Relaxed structures: Fm-3m NbN(100) on P63/mmc Dy(0001)

8 cells of NbN(100) on 7 of Dy(0001), with [01-1] along [1-100]; the film is strained by +1.7% and +0.7% in the plane and −0.1% along its normal. The learned potential PET-MAD placed the film on the substrate, for up to three pairs of terminations. DFT then relaxed up to 6 Å on each side of the interface, with the rest of the substrate held and the rest of the film rigid, and the same atoms of each slab alone.

The interface (35 Dy, 48 N and 48 Nb atoms), relaxed in r2SCAN+rVV10:
131
Lattice="0 6.2698 0 -12.6696 -3.1349 0 0 0 38.4" pbc="T T F"
Dy -10.86 -2.103 6.704
Dy -9.05 1.032 6.704
Dy -5.43 1.032 6.704
Dy -1.81 1.032 6.704
Dy -7.24 4.167 6.704
Dy -3.62 4.167 6.704
Dy 0 4.167 6.704
Dy -9.049 -1.048 9.447
Dy -5.429 -1.048 9.447
Dy -10.859 2.087 9.447
Dy -7.239 2.087 9.447
Dy -3.619 2.087 9.447
Dy 0.001 2.087 9.447
Dy -1.809 5.222 9.447
Dy -10.86 -2.09 12.307
Dy -9.05 1.045 12.307
Dy -5.43 1.045 12.307
Dy -1.81 1.045 12.307
Dy -7.24 4.18 12.307
Dy -3.62 4.18 12.307
Dy 0 4.18 12.307
Dy -7.242 2.125 15.031
Dy -3.584 2.137 15.029
Dy -9.1 -0.961 15.075
Dy -10.778 2.166 15.052
Dy -0.055 2.162 15.053
Dy -1.747 5.309 15.089
Dy -5.427 -1.106 15.164
Dy -5.373 1.06 17.771
Dy -11.213 -2.189 17.992
Dy -8.759 0.927 18.029
Dy -12.236 0.958 17.972
Dy -1.999 0.963 18.033
Dy -7.801 4.063 18.192
Dy -2.976 4.088 18.204
N -5.381 0.974 20.056
N -11.57 -2.187 20.297
N -11.889 0.954 20.277
N -5.378 4.106 20.269
N -8.49 0.928 20.363
N -2.268 0.993 20.364
N -8.459 4.073 20.428
Nb -10.19 -0.49 20.533
Nb -10.198 2.353 20.529
Nb -0.591 2.428 20.533
N -2.317 4.113 20.452
Nb -6.807 -0.525 20.585
Nb -3.913 -0.478 20.585
Nb -6.847 2.432 20.587
Nb -3.943 2.466 20.611
Nb -0.605 5.794 20.552
Nb -11.767 -2.098 22.535
Nb -11.686 0.859 22.511
Nb -8.548 3.974 22.52
Nb -2.163 0.855 22.573
Nb -5.422 0.961 22.582
Nb -8.588 1.065 22.581
Nb -5.354 4.107 22.595
Nb -2.253 4.208 22.587
N -10.051 -0.658 22.677
N -7.043 -0.626 22.705
N -3.838 -0.577 22.745
N -6.935 2.535 22.732
N -3.735 2.521 22.72
N -10.233 2.574 22.68
N -0.73 2.583 22.676
N -0.542 5.598 22.695
N -11.712 -2.125 24.801
N -11.65 0.77 24.754
N -8.548 1.031 24.825
N -5.52 0.987 24.797
N -2.042 0.955 24.812
N -8.642 3.947 24.789
N -5.297 4.165 24.844
N -2.277 4.161 24.842
Nb -9.945 -0.688 24.929
Nb -7.105 -0.691 24.915
Nb -3.77 -0.343 24.945
Nb -10.33 2.413 24.925
Nb -3.764 2.417 24.916
Nb -0.666 2.624 24.919
Nb -6.955 2.714 24.943
Nb -0.456 5.554 24.929
Nb -11.733 -2.151 27.047
N -10.149 -0.584 27.047
N -6.982 -0.584 27.047
N -3.814 -0.584 27.047
Nb -11.733 0.984 27.047
Nb -8.565 0.984 27.047
Nb -5.398 0.984 27.047
Nb -2.231 0.984 27.047
N -10.149 2.551 27.047
N -6.982 2.551 27.047
N -3.814 2.551 27.047
N -0.647 2.551 27.047
Nb -8.565 4.119 27.047
Nb -5.398 4.119 27.047
Nb -2.231 4.119 27.047
N -0.647 5.686 27.047
N -11.728 -2.146 29.205
N -11.728 0.989 29.205
N -8.56 0.989 29.205
N -5.393 0.989 29.205
N -2.226 0.989 29.205
N -8.56 4.124 29.205
N -5.393 4.124 29.205
N -2.226 4.124 29.205
Nb -10.145 -0.58 29.376
Nb -6.978 -0.58 29.376
Nb -3.81 -0.58 29.376
Nb -10.145 2.555 29.376
Nb -6.978 2.555 29.376
Nb -3.81 2.555 29.376
Nb -0.643 2.555 29.376
Nb -0.643 5.69 29.376
Nb -11.728 -2.148 31.297
Nb -11.728 0.987 31.297
Nb -8.561 0.987 31.297
Nb -5.394 0.987 31.297
Nb -2.226 0.987 31.297
Nb -8.561 4.122 31.297
Nb -5.394 4.122 31.297
Nb -2.226 4.122 31.297
N -10.141 -0.579 31.567
N -6.974 -0.579 31.567
N -3.806 -0.579 31.567
N -10.141 2.556 31.567
N -6.974 2.556 31.567
N -3.806 2.556 31.567
N -0.639 2.556 31.567
N -0.639 5.691 31.567

The strained slab of Fm-3m NbN(100) alone (48 N and 48 Nb atoms), relaxed in r2SCAN+rVV10:
96
Lattice="0 6.2698 0 -12.6696 -3.1349 0 0 0 25.6" pbc="T T F"
N -11.917 -2.402 7.113
N -5.669 0.771 7.072
N -5.516 3.92 7.059
N -8.737 3.953 7.099
N -11.929 0.778 7.223
N -2.448 0.816 7.182
N -8.743 0.751 7.279
Nb -7.112 -0.855 7.412
Nb -7.126 2.425 7.433
N -2.411 3.914 7.355
Nb -10.412 -0.867 7.471
Nb -4.048 -0.726 7.456
Nb -4.099 2.28 7.451
Nb -0.768 2.291 7.492
Nb -10.303 2.377 7.474
Nb -0.836 5.546 7.495
Nb -11.952 -2.165 9.443
Nb -5.49 0.707 9.36
Nb -8.748 3.751 9.377
Nb -5.687 3.852 9.373
N -4.08 -0.932 9.548
N -10.203 -0.804 9.545
N -7.224 -0.784 9.466
Nb -11.933 0.667 9.488
Nb -2.468 0.654 9.482
Nb -8.833 0.924 9.452
N -7.121 2.215 9.545
N -10.506 2.382 9.549
N -3.968 2.365 9.517
Nb -2.36 4.051 9.515
N -0.699 5.522 9.545
N -1 2.338 9.569
N -5.662 0.58 11.599
N -8.653 3.75 11.608
N -5.601 3.952 11.634
N -11.994 -2.321 11.676
N -11.768 0.794 11.691
N -8.748 0.809 11.681
N -2.369 0.839 11.691
N -2.602 3.879 11.704
Nb -0.871 5.366 11.727
Nb -10.205 -0.904 11.762
Nb -7.334 -0.902 11.783
Nb -3.974 -0.684 11.763
Nb -6.967 2.236 11.793
Nb -4.192 2.247 11.763
Nb -10.321 2.486 11.752
Nb -0.84 2.576 11.758
Nb -11.954 -2.338 13.887
N -10.37 -0.771 13.887
N -7.203 -0.771 13.887
N -4.035 -0.771 13.887
Nb -11.954 0.797 13.887
Nb -8.787 0.797 13.887
Nb -5.619 0.797 13.887
Nb -2.452 0.797 13.887
N -10.37 2.364 13.887
N -7.203 2.364 13.887
N -4.035 2.364 13.887
N -0.868 2.364 13.887
Nb -8.787 3.932 13.887
Nb -5.619 3.932 13.887
Nb -2.452 3.932 13.887
N -0.868 5.499 13.887
N -11.949 -2.333 16.045
N -11.949 0.802 16.045
N -8.782 0.802 16.045
N -5.614 0.802 16.045
N -2.447 0.802 16.045
N -8.782 3.937 16.045
N -5.614 3.937 16.045
N -2.447 3.937 16.045
Nb -10.367 -0.767 16.216
Nb -7.199 -0.767 16.216
Nb -4.032 -0.767 16.216
Nb -10.367 2.368 16.216
Nb -7.199 2.368 16.216
Nb -4.032 2.368 16.216
Nb -0.864 2.368 16.216
Nb -0.864 5.503 16.216
Nb -11.95 -2.335 18.137
Nb -11.95 0.8 18.137
Nb -8.782 0.8 18.137
Nb -5.615 0.8 18.137
Nb -2.447 0.8 18.137
Nb -8.782 3.935 18.137
Nb -5.615 3.935 18.137
Nb -2.447 3.935 18.137
N -10.363 -0.766 18.407
N -7.195 -0.766 18.407
N -4.028 -0.766 18.407
N -10.363 2.369 18.407
N -7.195 2.369 18.407
N -4.028 2.369 18.407
N -0.86 2.369 18.407
N -0.86 5.504 18.407
